Relaxed structures: Fm-3m GdSb(100) on P63/mmc Ti(0001)

8 cells of GdSb(100) on 21 of Ti(0001), with [01-1] along [1-210]; the film is strained by +0.8% and −0.2% in the plane and +0.2% along its normal. The learned potential PET-MAD placed the film on the substrate, for up to three pairs of terminations. DFT then relaxed up to 6 Å on each side of the interface, with the rest of the substrate held and the rest of the film rigid, and the same atoms of each slab alone.

The interface (32 Gd, 32 Sb and 105 Ti atoms), relaxed in r2SCAN+rVV10:
169
Lattice="-4.395 -7.6124 0 13.185 -12.6873 0 0 0 34.56" pbc="T T F"
Ti 5.851 -16.915 6.731
Ti 8.781 -16.915 6.731
Ti 4.386 -14.377 6.731
Ti 7.316 -14.378 6.731
Ti 10.246 -14.377 6.731
Ti 2.921 -11.84 6.731
Ti 5.851 -11.84 6.731
Ti 8.781 -11.84 6.731
Ti 11.711 -11.84 6.731
Ti -1.474 -9.303 6.731
Ti 1.456 -9.303 6.731
Ti 4.386 -9.303 6.731
Ti 7.316 -9.303 6.731
Ti -2.939 -6.765 6.731
Ti -0.009 -6.765 6.731
Ti 2.921 -6.765 6.731
Ti 5.851 -6.765 6.731
Ti -1.474 -4.228 6.731
Ti 1.456 -4.228 6.731
Ti 4.386 -4.228 6.731
Ti -0.009 -1.69 6.731
Ti 8.79 -18.609 8.902
Ti 7.325 -16.072 8.902
Ti 10.255 -16.072 8.902
Ti 2.93 -13.534 8.902
Ti 5.86 -13.534 8.902
Ti 8.79 -13.534 8.902
Ti 11.72 -13.534 8.902
Ti 1.465 -10.997 8.902
Ti 4.395 -10.997 8.902
Ti 7.325 -10.997 8.902
Ti 10.255 -10.997 8.902
Ti -2.93 -8.459 8.902
Ti 0 -8.459 8.902
Ti 2.93 -8.459 8.902
Ti 5.86 -8.459 8.902
Ti 8.79 -8.459 8.902
Ti -1.465 -5.922 8.902
Ti 1.465 -5.922 8.902
Ti 4.395 -5.922 8.902
Ti 0 -3.384 8.902
Ti 2.93 -3.384 8.902
Ti 5.86 -16.916 11.261
Ti 8.79 -16.916 11.261
Ti 4.395 -14.379 11.261
Ti 7.325 -14.379 11.261
Ti 10.255 -14.379 11.261
Ti 2.93 -11.841 11.261
Ti 5.86 -11.841 11.261
Ti 8.79 -11.841 11.261
Ti 11.72 -11.841 11.261
Ti -1.465 -9.304 11.261
Ti 1.465 -9.304 11.261
Ti 4.395 -9.304 11.261
Ti 7.325 -9.304 11.261
Ti -2.93 -6.767 11.261
Ti 0 -6.767 11.261
Ti 2.93 -6.766 11.261
Ti 5.86 -6.766 11.261
Ti -1.465 -4.229 11.261
Ti 1.465 -4.229 11.261
Ti 4.395 -4.229 11.261
Ti 0 -1.692 11.261
Ti -0.132 -3.31 13.42
Ti 10.196 -16.185 13.508
Ti 8.722 -13.496 13.468
Ti 11.789 -13.429 13.507
Ti 1.441 -6.025 13.546
Ti 3.008 -3.314 13.548
Ti 4.487 -16.126 13.599
Ti 2.933 -13.557 13.642
Ti 5.852 -13.509 13.568
Ti 4.402 -11.001 13.578
Ti 7.298 -11.003 13.567
Ti 1.456 -10.939 13.601
Ti -2.9 -8.501 13.641
Ti 2.874 -8.482 13.599
Ti 5.879 -8.453 13.641
Ti -1.418 -5.93 13.641
Ti 4.415 -5.935 13.569
Ti 8.773 -18.601 13.731
Ti 7.366 -16.071 13.687
Ti 10.276 -11.036 13.689
Ti -0.045 -8.434 13.699
Ti 10.282 -14.396 15.408
Ti 1.42 -4.204 15.404
Ti -1.378 -4.136 15.729
Ti -0.039 -1.817 15.73
Ti 4.501 -14.492 15.79
Ti 7.338 -14.289 15.804
Ti 8.716 -11.899 15.804
Ti 2.848 -11.765 15.789
Ti 5.776 -11.794 15.804
Ti 4.283 -9.273 15.79
Ti 7.473 -9.34 15.789
Ti 3.02 -6.735 15.802
Ti 4.413 -4.326 15.803
Ti 5.944 -6.817 15.853
Ti 6.052 -17.029 16.022
Ti 8.916 -16.858 15.992
Ti 11.73 -11.984 15.994
Ti -1.554 -9.346 15.992
Ti 1.353 -9.241 15.974
Ti -2.876 -6.801 15.953
Ti -0.009 -6.671 15.991
Sb 3.663 -13.116 18.208
Sb 5.863 -9.307 18.206
Sb 7.47 -15.47 18.334
Gd 10.523 -14.537 18.305
Sb 9.805 -11.427 18.335
Sb -0.16 -10.754 18.328
Sb 1.906 -7.177 18.327
Sb -1.927 -5.002 18.268
Gd 1.181 -4.068 18.31
Sb 0.435 -0.909 18.269
Gd 6.786 -12.381 18.648
Gd 4.91 -6.22 18.64
Gd 2.912 -10.144 18.72
Gd 8.795 -8.465 18.72
Gd 8.31 -18.334 18.837
Gd -0.991 -7.889 18.839
Sb 10.524 -14.538 21.511
Sb 1.171 -4.063 21.507
Gd 7.509 -15.32 21.576
Gd 3.651 -13.112 21.563
Gd 9.694 -11.536 21.576
Gd -0.205 -10.899 21.576
Gd 5.852 -9.299 21.563
Gd 2.008 -7.066 21.576
Gd -1.828 -4.829 21.583
Gd 0.335 -1.083 21.583
Sb 8.33 -18.346 21.748
Sb 4.472 -16.119 21.696
Sb 6.684 -12.321 21.653
Sb 2.833 -10.098 21.692
Sb -1.03 -7.867 21.749
Sb 5.012 -6.281 21.654
Sb 7.496 -15.326 24.677
Sb 3.65 -13.106 24.677
Sb 9.693 -11.52 24.677
Sb -0.196 -10.886 24.677
Sb 5.847 -9.3 24.677
Sb 2.002 -7.08 24.677
Sb -1.844 -4.859 24.677
Sb 0.354 -1.053 24.677
Gd 8.322 -18.343 24.753
Gd 4.476 -16.122 24.753
Gd 10.52 -14.537 24.753
Gd 6.674 -12.316 24.753
Gd 2.828 -10.096 24.753
Gd -1.017 -7.876 24.753
Gd 5.026 -6.29 24.753
Gd 1.18 -4.069 24.753
Gd 7.493 -15.329 27.66
Gd 3.647 -13.108 27.66
Gd 9.69 -11.523 27.66
Gd -0.199 -10.888 27.66
Gd 5.845 -9.302 27.66
Gd 1.999 -7.082 27.66
Gd -1.847 -4.862 27.66
Gd 0.351 -1.056 27.66
Sb 8.318 -18.34 27.902
Sb 4.472 -16.12 27.902
Sb 10.515 -14.534 27.902
Sb 6.669 -12.314 27.902
Sb 2.824 -10.094 27.902
Sb -1.022 -7.873 27.902
Sb 5.021 -6.287 27.902
Sb 1.176 -4.067 27.902

The strained slab of Fm-3m GdSb(100) alone (32 Gd and 32 Sb atoms), relaxed in r2SCAN+rVV10:
64
Lattice="-4.395 -7.6124 0 13.185 -12.6873 0 0 0 23.04" pbc="T T F"
Sb 7.502 -15.339 6.756
Sb 3.656 -13.118 6.756
Sb 9.7 -11.533 6.756
Sb -0.189 -10.898 6.755
Sb 5.854 -9.312 6.756
Sb 2.008 -7.092 6.755
Sb -1.837 -4.872 6.755
Sb 0.36 -1.066 6.755
Gd 8.326 -18.352 6.973
Gd 4.481 -16.132 6.973
Gd 10.524 -14.546 6.973
Gd 6.678 -12.326 6.973
Gd 2.832 -10.105 6.973
Gd -1.013 -7.885 6.973
Gd 5.03 -6.299 6.973
Gd 1.184 -4.079 6.973
Gd 7.503 -15.34 9.917
Gd 3.657 -13.12 9.917
Gd 9.701 -11.534 9.917
Gd -0.189 -10.899 9.917
Gd 5.854 -9.313 9.917
Gd 2.009 -7.093 9.917
Gd -1.836 -4.873 9.917
Gd 0.361 -1.067 9.917
Sb 8.328 -18.354 9.996
Sb 4.481 -16.133 9.996
Sb 10.525 -14.547 9.996
Sb 6.679 -12.327 9.996
Sb 2.833 -10.106 9.996
Sb -1.012 -7.886 9.996
Sb 5.031 -6.3 9.996
Sb 1.185 -4.08 9.996
Sb 7.502 -15.341 13.026
Sb 3.657 -13.12 13.026
Sb 9.7 -11.534 13.026
Sb -0.189 -10.9 13.026
Sb 5.854 -9.314 13.026
Sb 2.009 -7.094 13.026
Sb -1.837 -4.874 13.026
Sb 0.36 -1.067 13.026
Gd 8.329 -18.357 13.102
Gd 4.483 -16.137 13.102
Gd 10.527 -14.551 13.102
Gd 6.681 -12.331 13.102
Gd 2.835 -10.11 13.102
Gd -1.01 -7.89 13.102
Gd 5.033 -6.304 13.102
Gd 1.187 -4.084 13.102
Gd 7.5 -15.343 16.009
Gd 3.654 -13.123 16.009
Gd 9.697 -11.537 16.009
Gd -0.192 -10.903 16.009
Gd 5.851 -9.317 16.009
Gd 2.006 -7.096 16.009
Gd -1.84 -4.876 16.009
Gd 0.358 -1.07 16.009
Sb 8.324 -18.355 16.251
Sb 4.479 -16.134 16.251
Sb 10.522 -14.549 16.251
Sb 6.676 -12.328 16.251
Sb 2.831 -10.108 16.251
Sb -1.015 -7.888 16.251
Sb 5.028 -6.302 16.251
Sb 1.183 -4.082 16.251
